Relaxed structures from a DFT study of interstitial H in amorphous InGaZnO4

They can include metastable forms and reference structures, such as a clean host or a free molecule. Learned potentials proposed many of the starting structures, and made any amorphous part.

A periodic cell (Ga24HIn24O96Zn24, charge -1), relaxed in r2SCAN:
169
Lattice="12.9318 0 0 0 12.9318 0 0 0 12.9318" pbc="T T T"
O 10.559 7.868 0.018
O 11.122 1.645 0.108
In 7.776 3.551 0.144
O 4.426 8.743 0.235
Zn 2.701 9.729 0.165
O 0.146 6.253 0.337
Zn 11.125 6.097 0.403
In 6.37 7.171 0.394
O 7.952 1.434 0.477
O 1.748 11.66 0.47
O 2.402 1.417 0.637
O 7.791 5.611 0.716
O 5.035 1.005 0.846
Ga 3.253 5.456 0.795
Ga 1.494 2.999 0.852
O 1.029 9.136 0.871
Ga 0.142 10.78 1.004
In 5.594 10.255 1.072
O 4.93 5.848 1.34
In 11.036 3.294 1.503
Ga 0.61 7.53 1.586
Ga 8.664 11.586 1.566
Zn 10.476 8.643 1.77
O 6.824 11.852 1.836
Zn 2.641 12.776 1.813
O 6.772 8.692 1.888
O 0.055 2.747 1.992
O 8.957 3.383 1.98
O 2.393 4.203 1.972
O 10.857 5.357 2.234
O 4.063 11.311 2.259
O 2.003 6.61 2.386
O 9.534 10.193 2.393
O 9.603 12.882 2.505
In 8.737 5.464 2.57
O 12.531 11.053 2.716
In 8.398 1.549 2.79
O 12.226 8.1 2.783
In 5.289 0.195 2.902
Zn 5.344 5.369 3.098
O 9.392 7.461 3.086
O 6.425 1.939 3.15
O 3.114 0.795 3.391
Ga 1.478 4.949 3.413
In 8.01 8.976 3.536
Zn 10.839 11.676 3.481
O 2.366 9.044 3.646
Ga 12.889 2.355 3.826
O 11.085 2.733 3.818
O 7.121 5.02 3.844
Ga 2.942 7.355 3.82
Zn 0.448 9.716 3.838
Ga 3.572 10.458 3.85
Zn 3.243 2.63 4.003
In 11.191 6.601 3.957
O 4.706 6.999 4.032
O 1.45 3.307 4.332
O 4.529 3.982 4.28
O 12.856 5.435 4.374
O 5.158 9.776 4.421
O 0.215 0.735 4.606
O 2.241 11.406 4.691
In 6.384 3.109 4.868
O 9.491 5.175 4.943
O 2.384 5.881 4.9
O 5.584 12.626 4.895
Ga 1.967 0.263 4.997
O 8.498 2.244 5.022
O 8.179 10.352 5.016
Ga 10.007 3.338 5.149
O 7.239 7.593 5.235
Ga 5.422 8.211 5.372
O 10.678 11.964 5.362
Ga 7.649 5.762 5.572
Zn 6.436 11.037 5.575
O 0.287 9.589 5.724
O 3.039 1.556 5.837
Zn 4.244 5.515 5.752
Ga 0.877 5.441 6.008
O 11.291 7.181 5.97
Zn 12.116 12.852 6.244
O 6.222 4.769 6.338
Ga 9.381 11.105 6.405
Zn 1.717 10.744 6.518
Zn 7.992 1.165 6.614
O 4.396 7.326 6.627
In 4.684 0.357 6.718
O 6.171 2.005 6.703
Ga 12.649 8.21 6.712
H 3.594 11.871 6.711
O 10.547 3.551 6.874
O 0.609 3.872 6.911
O 6.014 9.47 6.925
O 7.79 12.166 6.861
O 1.034 12.594 6.899
In 10.404 5.668 7.103
In 7.851 8.422 7.217
O 9.619 9.379 7.156
In 2.322 2.761 7.329
O 3.453 4.547 7.3
O 8.424 6.215 7.293
O 0.843 6.767 7.252
In 5.327 3.648 7.982
O 2.501 9.878 7.994
O 11.819 1.04 8.081
In 4.277 8.814 8.085
O 10.256 11.651 8.098
In 12.122 3.217 8.325
O 4.097 1.923 8.374
O 12.357 8.666 8.463
O 8.582 1.192 8.631
O 5.234 12.369 8.65
Zn 10.746 9.819 8.728
O 11.501 5.286 8.796
Zn 2.891 5.775 8.759
In 0.829 0.106 8.946
Ga 10.282 0.355 8.903
In 7.257 12.346 8.93
O 1.261 2.292 9.092
Zn 12.81 6.646 9.097
O 7.326 7.798 9.129
Zn 7.813 5.923 9.243
O 3.084 7.531 9.361
O 6.709 4.229 9.501
In 1.238 9.401 9.581
O 0.111 11.198 9.671
Ga 4.485 0.754 9.792
O 4.013 4.412 9.847
Zn 7.593 2.373 9.982
O 5.118 9.343 10.007
O 7.765 10.701 9.991
O 1.274 5.336 10.133
O 2.924 12.461 10.089
O 11.272 2.948 10.227
Ga 6.918 9.105 10.355
O 6.384 0.887 10.539
O 9.273 5.912 10.529
O 10.226 9.307 10.568
In 2.269 3.467 10.667
Zn 4.136 10.941 10.654
O 10.252 12.785 10.708
O 0.224 7.837 10.818
Ga 10.126 4.312 10.903
Ga 5.446 4.699 10.953
O 0.194 0.617 11.094
Zn 11.987 11.901 11.14
O 3.626 1.735 11.189
In 3.972 7.874 11.224
O 2.644 9.687 11.158
Zn 9.304 10.889 11.178
O 8.746 3.105 11.283
O 5.561 6.443 11.443
Zn 9.227 7.662 11.427
Ga 12.178 2.174 11.644
Ga 1.048 6.397 11.658
Zn 11.767 8.896 11.733
In 2.104 0.218 11.883
O 7.517 8.469 11.975
O 0.702 3.208 12.114
O 5.852 3.427 12.233
O 5.291 11.396 12.203
Zn 9.542 0.806 12.376
O 2.686 6.65 12.427
In 6.557 0.066 12.594
O 3.23 3.894 12.62
O 10.838 4.406 12.587
O 11.85 10.681 12.602
O 8.613 11.867 12.681
Ga 4.341 2.388 12.817

A periodic cell (Ga24HIn24O96Zn24, charge -1), relaxed in HSE06:
169
Lattice="12.9318 0 0 0 12.9318 0 0 0 12.9318" pbc="T T T"
O 10.557 7.856 0.008
O 11.113 1.659 0.086
In 7.755 3.531 0.159
O 4.452 8.735 0.226
Zn 2.713 9.695 0.166
O 0.15 6.306 0.317
Zn 11.147 6.092 0.421
In 6.37 7.157 0.392
O 1.763 11.68 0.45
O 7.937 1.423 0.489
O 2.403 1.43 0.61
O 7.768 5.583 0.731
O 5.017 0.99 0.848
Ga 1.475 2.995 0.848
Ga 3.263 5.444 0.77
O 1.062 9.158 0.929
Ga 0.174 10.796 1.002
In 5.602 10.233 1.11
O 4.919 5.858 1.345
In 11.026 3.286 1.501
Ga 0.609 7.546 1.597
Ga 8.65 11.585 1.579
Zn 10.466 8.635 1.761
Zn 2.688 12.794 1.781
O 2.329 4.247 1.93
O 6.778 8.673 1.895
O 6.821 11.839 1.866
O 0.032 2.705 1.968
O 8.955 3.369 1.979
O 10.849 5.347 2.244
O 4.073 11.3 2.277
O 1.974 6.633 2.427
O 9.523 10.187 2.384
O 9.591 12.885 2.501
In 8.738 5.454 2.564
O 12.539 11.062 2.704
In 8.401 1.548 2.798
O 12.203 8.095 2.769
In 5.296 0.178 2.921
Zn 5.343 5.383 3.102
O 9.383 7.447 3.08
O 6.438 1.901 3.177
O 3.131 0.798 3.387
Ga 1.463 4.971 3.411
In 8.016 8.959 3.535
Zn 10.833 11.665 3.455
O 2.375 9.049 3.694
Ga 12.884 2.344 3.803
O 11.087 2.733 3.816
O 7.128 5.019 3.836
Ga 2.931 7.356 3.848
Zn 0.47 9.75 3.845
In 11.189 6.609 3.948
Ga 3.577 10.464 3.874
Zn 3.229 2.638 4.02
O 4.692 6.993 4.051
O 1.431 3.316 4.288
O 4.538 3.976 4.265
O 12.848 5.451 4.384
O 5.154 9.764 4.435
O 0.229 0.736 4.592
O 2.247 11.414 4.705
In 6.388 3.122 4.852
O 9.487 5.177 4.937
O 2.379 5.869 4.909
O 5.55 12.595 4.909
Ga 1.979 0.27 4.982
O 8.503 2.252 5.018
O 8.177 10.336 4.998
Ga 10.008 3.346 5.14
O 7.236 7.587 5.24
O 10.667 11.947 5.338
Ga 5.423 8.205 5.381
Ga 7.652 5.759 5.565
Zn 6.442 11.02 5.575
O 0.264 9.617 5.724
O 3.011 1.58 5.836
Zn 4.246 5.516 5.755
Ga 0.87 5.447 6.011
O 11.273 7.209 5.95
Zn 12.11 12.829 6.196
O 6.234 4.762 6.328
Ga 9.38 11.095 6.388
Zn 1.697 10.761 6.541
Zn 7.97 1.162 6.602
O 4.4 7.329 6.634
In 4.668 0.376 6.705
O 6.162 2.016 6.669
Ga 12.634 8.232 6.701
H 3.51 11.953 6.749
O 7.814 12.162 6.846
O 10.56 3.577 6.854
O 0.633 3.881 6.922
O 6.015 9.453 6.938
O 0.989 12.601 6.912
In 10.406 5.688 7.073
O 0.826 6.794 7.222
In 7.839 8.405 7.219
O 9.582 9.383 7.162
O 3.481 4.534 7.305
O 8.43 6.21 7.284
In 2.336 2.768 7.351
In 5.34 3.635 7.965
O 2.501 9.85 7.988
O 11.778 1.08 8.099
In 4.276 8.806 8.091
O 10.281 11.651 8.077
In 12.109 3.259 8.313
O 4.106 1.931 8.375
O 12.368 8.706 8.451
O 8.56 1.167 8.645
O 5.282 12.43 8.578
O 11.528 5.324 8.733
Zn 10.724 9.806 8.721
Zn 2.927 5.757 8.78
In 0.715 0.168 8.918
Ga 10.261 0.341 8.901
In 7.264 12.322 8.906
O 1.258 2.294 9.089
Zn 12.835 6.671 9.075
O 7.345 7.789 9.13
Zn 7.822 5.906 9.235
O 3.136 7.509 9.362
O 6.694 4.208 9.493
In 1.246 9.441 9.583
O 0.166 11.246 9.696
Ga 4.499 0.74 9.787
O 4.006 4.397 9.857
Zn 7.57 2.345 10.01
O 5.131 9.328 10.008
O 7.755 10.698 9.988
O 1.286 5.346 10.14
O 11.282 2.999 10.227
O 3.052 12.417 10.173
Ga 6.925 9.092 10.354
O 9.283 5.893 10.519
O 6.363 0.856 10.567
O 10.221 9.313 10.569
In 2.266 3.473 10.677
Zn 4.171 10.895 10.747
O 10.257 12.77 10.704
O 0.239 7.861 10.795
Ga 10.1 4.299 10.94
Ga 5.439 4.674 10.953
O 0.2 0.644 11.091
O 3.607 1.756 11.167
In 3.992 7.853 11.222
O 2.651 9.641 11.164
Zn 9.289 10.895 11.177
Zn 12.002 11.916 11.155
O 8.722 3.1 11.3
Zn 9.23 7.65 11.42
O 5.557 6.414 11.455
Ga 12.175 2.2 11.637
Ga 1.06 6.429 11.645
Zn 11.76 8.894 11.728
In 2.106 0.226 11.856
O 7.514 8.436 11.966
O 0.701 3.222 12.111
O 5.849 3.407 12.234
O 5.358 11.349 12.255
Zn 9.543 0.782 12.402
O 2.69 6.657 12.43
In 6.549 0.058 12.617
O 3.246 3.892 12.616
O 10.831 4.404 12.607
O 11.893 10.676 12.597
O 8.617 11.868 12.697
Ga 4.326 2.367 12.801

A periodic cell (Ga24HIn24O96Zn24, charge -1), relaxed in r2SCAN:
169
Lattice="12.9318 0 0 0 12.9318 0 0 0 12.9318" pbc="T T T"
O 11.166 1.643 0.133
In 7.853 3.547 0.105
O 4.445 8.72 0.205
Zn 2.721 9.665 0.165
O 0.131 6.242 0.3
Zn 11.116 6.055 0.386
In 6.363 7.144 0.381
O 1.799 11.619 0.434
O 7.97 1.435 0.485
O 2.377 1.393 0.646
O 7.802 5.588 0.703
O 5.057 0.999 0.845
Ga 3.247 5.446 0.833
Ga 1.546 3.014 0.867
O 1.058 9.104 0.906
Ga 0.18 10.753 0.951
In 5.613 10.216 1.126
O 4.941 5.815 1.331
In 11.069 3.281 1.534
Ga 0.602 7.485 1.566
Zn 10.447 8.591 1.721
Ga 8.724 11.582 1.65
Zn 2.607 12.752 1.817
O 6.705 8.604 1.912
O 6.853 11.849 1.906
O 0.11 2.85 2.04
O 8.979 3.356 2.003
O 2.439 4.185 2.064
O 10.886 5.339 2.244
O 9.39 10.039 2.267
O 4.059 11.267 2.296
O 1.995 6.601 2.399
O 9.73 12.883 2.531
In 8.749 5.437 2.554
O 12.611 11.063 2.665
In 8.438 1.509 2.793
O 12.216 8.068 2.767
In 5.266 0.144 2.932
Zn 5.339 5.338 3.093
O 9.39 7.414 3.086
O 6.472 1.809 3.253
O 3.152 0.746 3.371
Ga 1.491 4.915 3.502
In 7.997 8.944 3.502
Zn 11.356 12.237 3.577
O 2.337 9.076 3.746
Ga 0.021 2.297 3.838
O 11.145 2.671 3.839
O 7.132 5.01 3.831
Ga 2.944 7.38 3.808
Zn 0.337 9.588 3.757
Ga 3.613 10.452 3.921
Zn 3.258 2.563 3.962
In 11.173 6.58 3.973
O 4.7 6.97 4.009
O 0.251 0.524 4.205
O 4.542 3.923 4.27
O 12.873 5.473 4.444
O 5.213 9.71 4.378
O 1.475 3.27 4.458
In 6.444 3.136 4.853
O 9.513 5.148 4.949
O 2.393 5.929 4.926
O 8.558 2.247 5.031
O 8.147 10.359 4.959
O 5.417 12.5 4.978
Ga 1.848 0.172 5.075
O 2.591 11.429 5.067
Ga 10.074 3.324 5.155
O 7.26 7.58 5.231
Ga 5.438 8.164 5.353
O 10.653 12.093 5.35
Ga 7.673 5.753 5.569
O 0.074 9.713 5.636
Zn 6.416 10.984 5.599
Zn 4.263 5.487 5.74
O 3.027 1.411 5.85
O 11.215 7.217 5.982
Ga 0.877 5.749 6.062
O 6.233 4.786 6.324
Ga 9.344 11.122 6.264
Zn 1.57 10.605 6.538
Zn 8.081 1.182 6.625
H 0.448 2.066 6.617
O 4.408 7.303 6.608
In 4.758 0.545 6.67
O 6.272 2.061 6.698
Ga 12.426 8.404 6.736
Zn 11.907 12.561 6.696
O 7.815 12.179 6.826
O 10.644 3.566 6.867
O 6.011 9.452 6.931
O 0.925 12.49 6.884
In 2.096 2.821 7.109
In 10.416 5.663 7.136
O 9.572 9.462 7.144
O 3.485 4.459 7.242
O 0.804 7.142 7.228
In 7.853 8.408 7.213
O 0.755 4.465 7.331
O 8.432 6.213 7.294
In 5.303 3.631 7.976
O 2.532 9.906 7.997
O 10.407 11.739 7.993
In 4.272 8.774 8.082
O 11.793 1.06 8.269
O 4.093 1.899 8.332
In 12.21 3.239 8.305
O 5.162 12.367 8.398
O 12.277 8.94 8.463
O 8.551 1.149 8.651
Zn 2.909 5.672 8.723
Zn 10.614 9.909 8.764
In 0.83 0.231 8.935
O 11.455 5.335 8.863
In 7.172 12.302 8.861
Ga 10.238 0.364 8.994
Zn 0.011 6.54 9.007
O 1.315 2.333 9.105
O 7.343 7.799 9.129
Zn 7.799 5.909 9.231
O 3.155 7.432 9.317
O 6.712 4.199 9.477
In 1.206 9.453 9.553
Ga 4.465 0.725 9.738
O 0.239 11.32 9.71
O 4.029 4.38 9.85
Zn 7.539 2.328 9.986
O 5.117 9.332 10.005
O 7.755 10.715 9.974
O 1.303 5.334 10.14
O 3.053 12.402 10.148
O 11.343 3.002 10.237
Ga 6.917 9.103 10.355
O 6.327 0.779 10.47
O 9.208 5.875 10.559
O 10.159 9.32 10.578
In 2.28 3.455 10.676
O 0.224 7.818 10.728
Zn 4.135 10.863 10.778
O 10.242 12.729 10.757
Ga 10.131 4.302 10.869
Ga 5.475 4.674 10.935
O 0.225 0.664 11.136
O 2.626 9.6 11.149
Zn 12.032 11.935 11.143
O 3.634 1.74 11.177
O 8.767 3.038 11.228
In 3.972 7.814 11.199
Zn 9.252 10.875 11.258
O 5.582 6.416 11.428
Zn 9.2 7.63 11.43
Ga 1.051 6.41 11.635
Ga 12.212 2.217 11.669
Zn 11.751 8.861 11.652
In 2.136 0.212 11.876
O 7.51 8.47 11.976
O 0.711 3.275 12.154
O 5.9 3.392 12.198
O 5.354 11.339 12.257
Zn 9.58 0.791 12.422
O 2.682 6.627 12.444
O 11.901 10.638 12.542
In 6.582 0.034 12.632
O 10.719 4.371 12.615
O 3.236 3.864 12.678
O 8.619 11.882 12.749
Ga 4.383 2.375 12.797
O 10.58 7.827 12.902

A periodic cell (Ga24HIn24O96Zn24, charge -1), relaxed in HSE06:
169
Lattice="12.9318 0 0 0 12.9318 0 0 0 12.9318" pbc="T T T"
O 11.152 1.661 0.116
In 7.779 3.501 0.149
O 4.469 8.713 0.201
Zn 2.741 9.656 0.178
O 0.144 6.321 0.282
Zn 11.151 6.061 0.403
In 6.367 7.128 0.382
O 1.809 11.674 0.424
O 7.961 1.409 0.503
O 2.425 1.442 0.562
O 7.778 5.547 0.715
O 5.073 0.96 0.765
Ga 1.521 3.012 0.848
Ga 3.281 5.426 0.765
O 1.102 9.154 0.984
Ga 0.219 10.796 0.968
In 5.614 10.195 1.169
O 4.937 5.819 1.337
In 11.064 3.28 1.532
Ga 0.611 7.522 1.579
Zn 10.442 8.594 1.719
Ga 8.718 11.581 1.662
Zn 2.705 12.801 1.765
O 6.699 8.578 1.926
O 6.859 11.829 1.926
O 0.086 2.743 1.986
O 8.985 3.347 1.995
O 2.339 4.276 1.96
O 10.88 5.332 2.246
O 9.365 10.027 2.261
O 4.063 11.237 2.302
In 8.749 5.424 2.544
O 1.955 6.663 2.477
O 9.723 12.88 2.543
O 12.601 11.079 2.667
In 8.474 1.518 2.821
O 12.194 8.08 2.756
In 5.33 0.16 2.903
Zn 5.322 5.37 3.109
O 9.384 7.394 3.08
O 3.366 0.845 3.211
O 6.519 1.831 3.236
Ga 1.495 4.963 3.48
In 8.003 8.916 3.495
Zn 11.35 12.243 3.587
Zn 0.327 9.602 3.75
Ga 0.028 2.295 3.801
O 11.153 2.692 3.831
O 7.135 5.02 3.824
O 2.33 9.122 3.841
Ga 2.918 7.422 3.865
Zn 3.256 2.542 3.994
In 11.175 6.585 3.958
O 4.672 6.99 4.028
Ga 3.587 10.526 3.959
O 0.224 0.538 4.246
O 4.54 3.936 4.273
O 1.473 3.288 4.367
O 12.865 5.482 4.431
O 5.154 9.723 4.438
In 6.439 3.151 4.828
O 9.508 5.148 4.947
O 2.384 5.927 4.943
O 8.124 10.322 4.948
O 5.46 12.497 4.949
O 8.573 2.249 5.035
O 2.562 11.52 5.101
Ga 10.082 3.331 5.152
O 7.247 7.576 5.238
Ga 1.655 0.186 5.35
Ga 5.427 8.166 5.366
O 10.627 12.037 5.351
Ga 7.67 5.753 5.562
O 0.078 9.684 5.636
Zn 6.399 10.959 5.591
Zn 4.25 5.487 5.74
O 3.023 1.382 5.812
O 11.197 7.236 5.957
Ga 0.866 5.683 6.055
Ga 9.303 11.088 6.239
O 6.244 4.774 6.317
Zn 1.603 10.525 6.51
In 4.763 0.541 6.605
Zn 8.059 1.181 6.618
H 0.657 1.848 6.603
O 4.419 7.299 6.628
O 6.254 2.067 6.661
Ga 12.446 8.368 6.724
Zn 11.828 12.467 6.746
O 7.825 12.173 6.826
O 10.646 3.585 6.86
O 6.017 9.436 6.957
O 0.84 12.387 6.963
In 10.411 5.678 7.096
In 2.166 2.782 7.175
O 0.723 4.324 7.225
O 0.787 7.076 7.213
In 7.84 8.388 7.219
O 9.535 9.467 7.16
O 3.485 4.461 7.252
O 8.434 6.211 7.285
In 5.309 3.629 7.955
O 2.537 9.864 7.998
O 10.414 11.737 8.031
In 4.285 8.762 8.099
O 11.74 1.114 8.255
O 4.075 1.901 8.289
In 12.174 3.311 8.335
O 5.171 12.404 8.338
O 12.313 8.936 8.448
O 8.526 1.138 8.66
Zn 2.937 5.684 8.738
O 11.489 5.39 8.788
Zn 10.623 9.878 8.754
In 7.155 12.29 8.844
In 0.705 0.3 8.939
Ga 10.211 0.373 9.002
Zn 12.917 6.634 9.029
O 1.274 2.353 9.126
O 7.378 7.794 9.141
Zn 7.808 5.894 9.227
O 3.201 7.43 9.337
O 6.698 4.182 9.465
In 1.227 9.516 9.577
Ga 4.459 0.718 9.703
O 0.268 11.37 9.747
O 4.027 4.37 9.835
Zn 7.52 2.319 10.008
O 5.138 9.315 10.009
O 7.739 10.723 9.973
O 1.305 5.363 10.131
O 11.312 3.041 10.245
O 3.144 12.361 10.207
Ga 6.932 9.095 10.36
O 6.311 0.756 10.453
O 9.229 5.86 10.546
O 10.167 9.331 10.58
In 2.272 3.48 10.674
O 0.244 7.868 10.729
Zn 4.192 10.836 10.845
O 10.241 12.738 10.76
Ga 10.079 4.282 10.938
Ga 5.457 4.65 10.934
O 0.211 0.699 11.14
O 3.602 1.759 11.106
In 3.998 7.814 11.208
O 2.645 9.592 11.165
Zn 9.242 10.89 11.24
Zn 12.028 11.959 11.176
O 8.726 3.035 11.279
O 5.57 6.384 11.447
Zn 9.21 7.622 11.423
Ga 1.068 6.448 11.62
Ga 12.199 2.261 11.671
Zn 11.746 8.879 11.675
In 2.127 0.218 11.831
O 7.512 8.433 11.971
O 0.708 3.305 12.14
O 5.882 3.357 12.177
O 5.445 11.272 12.287
Zn 9.576 0.786 12.444
O 2.688 6.647 12.442
In 6.598 0.007 12.614
O 3.274 3.875 12.622
O 10.78 4.373 12.625
O 11.947 10.648 12.558
Ga 4.342 2.328 12.751
O 8.637 11.879 12.761
O 10.574 7.821 12.899

A periodic cell (Ga24HIn24O96Zn24, charge -1), relaxed in r2SCAN:
169
Lattice="12.9318 0 0 0 12.9318 0 0 0 12.9318" pbc="T T T"
O 10.528 7.853 0.045
O 11.176 1.648 0.074
In 7.788 3.499 0.111
O 4.578 8.628 0.239
Zn 2.71 8.991 0.32
Zn 11.074 6.075 0.401
O 0.103 6.252 0.369
In 6.376 7.151 0.382
O 7.989 1.387 0.472
O 2.598 1.567 0.553
Ga 3.324 5.428 0.664
O 7.77 5.556 0.684
O 1.341 12.046 0.699
O 5.099 0.893 0.764
Ga 1.427 2.931 0.847
O 1.01 9.147 1.031
Ga 0.095 10.809 1.113
O 4.936 5.838 1.347
In 5.639 10.182 1.255
In 11.022 3.258 1.503
Ga 0.513 7.499 1.649
Ga 8.688 11.568 1.578
O 2.296 4.3 1.755
Zn 10.425 8.607 1.8
Zn 2.511 12.913 1.837
O 0.035 2.64 1.98
O 8.94 3.349 1.992
O 6.817 8.594 1.953
O 6.882 11.805 1.996
O 10.836 5.325 2.241
O 4.056 11.313 2.287
O 1.978 6.701 2.441
O 9.524 10.168 2.431
In 8.717 5.45 2.529
O 9.649 12.875 2.491
In 8.383 1.496 2.776
O 12.469 10.947 2.847
In 5.273 0.159 2.853
O 12.162 8.056 2.859
Zn 5.322 5.418 3.115
O 9.373 7.422 3.13
O 6.415 1.874 3.193
Ga 1.523 4.999 3.332
O 3.111 0.771 3.419
Zn 10.789 11.625 3.516
In 8.017 8.967 3.596
O 2.388 9.14 3.739
Ga 0.001 2.38 3.834
O 11.143 2.786 3.854
O 7.124 5.077 3.852
Ga 2.92 7.428 3.877
Zn 0.378 9.557 3.856
Ga 3.646 10.52 3.928
Zn 3.298 2.595 4.001
In 11.148 6.522 4.005
O 4.689 7.024 4.083
O 1.534 3.334 4.2
O 4.548 3.97 4.241
O 12.881 5.419 4.316
O 5.268 9.781 4.364
O 0.248 0.741 4.582
In 6.448 3.197 4.811
O 2.385 5.897 4.877
O 5.441 12.567 4.924
O 8.539 2.257 4.977
O 9.479 5.189 4.998
O 8.215 10.364 5.05
Ga 1.948 0.223 5.074
O 2.643 11.465 5.123
Ga 10.03 3.354 5.165
O 7.234 7.645 5.301
Ga 5.427 8.271 5.407
O 10.645 11.981 5.38
Ga 7.647 5.827 5.598
Zn 6.488 11.082 5.582
Zn 4.23 5.622 5.737
O 0.339 9.47 5.755
O 3.037 1.52 5.883
Ga 0.884 5.384 5.959
O 11.339 7.091 6.023
Zn 12.075 12.884 6.197
O 6.138 4.925 6.309
Ga 9.391 11.099 6.442
In 4.852 0.664 6.598
Zn 8.105 1.253 6.644
O 4.284 7.505 6.633
Zn 1.588 10.681 6.611
O 6.326 2.191 6.668
O 0.549 3.768 6.751
Ga 12.7 8.097 6.757
O 7.823 12.233 6.818
O 10.482 3.54 6.922
O 0.943 12.557 6.859
O 6.033 9.554 6.961
O 3.365 4.64 7.221
In 10.339 5.657 7.178
O 9.635 9.36 7.193
In 2.327 2.811 7.331
O 0.911 6.655 7.285
In 7.842 8.447 7.315
O 8.378 6.24 7.352
In 5.309 3.864 7.981
O 11.765 1.059 8.064
In 4.298 8.981 8.129
O 10.266 11.636 8.123
O 2.592 10.194 8.166
O 4.194 2.085 8.265
In 12.123 3.239 8.308
O 5.21 12.475 8.316
O 12.441 8.638 8.485
Zn 2.739 5.906 8.63
O 8.578 1.183 8.652
Zn 10.814 9.815 8.745
O 11.523 5.285 8.803
H 2.91 11.869 8.813
In 0.666 0.168 8.916
Ga 10.26 0.341 8.935
In 7.21 12.329 8.858
O 1.195 2.412 9.048
Zn 12.776 6.662 9.178
O 7.2 7.822 9.188
O 2.764 12.766 9.201
O 3.005 7.656 9.305
Zn 7.707 5.941 9.355
O 6.667 4.224 9.546
Ga 4.459 0.783 9.603
O 3.962 4.52 9.724
In 1.291 9.405 9.68
O 0.112 11.172 9.716
O 7.781 10.713 9.939
Zn 7.495 2.373 9.988
O 5.07 9.444 10.098
O 11.321 2.947 10.238
O 1.269 5.406 10.169
O 6.329 0.762 10.432
Ga 6.879 9.182 10.435
O 9.277 5.879 10.511
In 2.261 3.485 10.609
O 10.221 9.284 10.559
O 10.324 12.759 10.729
Ga 10.114 4.26 10.901
O 0.188 7.861 10.882
O 3.59 1.694 11.018
O 0.329 0.613 11.082
Ga 5.249 4.584 11.054
In 4.041 7.801 11.12
Zn 9.335 10.907 11.14
O 8.753 3.025 11.249
Zn 4.086 10.89 11.301
Zn 12.094 11.917 11.256
Zn 9.233 7.639 11.404
O 2.629 9.536 11.356
O 5.524 6.348 11.459
Ga 12.268 2.139 11.618
Ga 1.018 6.42 11.705
Zn 11.729 8.919 11.781
In 2.308 12.835 11.834
O 7.53 8.415 11.972
O 5.911 3.222 12.136
O 0.732 3.273 12.107
O 5.714 11.111 12.305
Zn 9.597 0.79 12.377
O 3.518 4.03 12.353
In 6.63 0.003 12.546
O 2.655 6.781 12.491
O 10.757 4.39 12.611
Ga 4.303 2.255 12.722
O 11.827 10.658 12.673
O 8.67 11.845 12.692
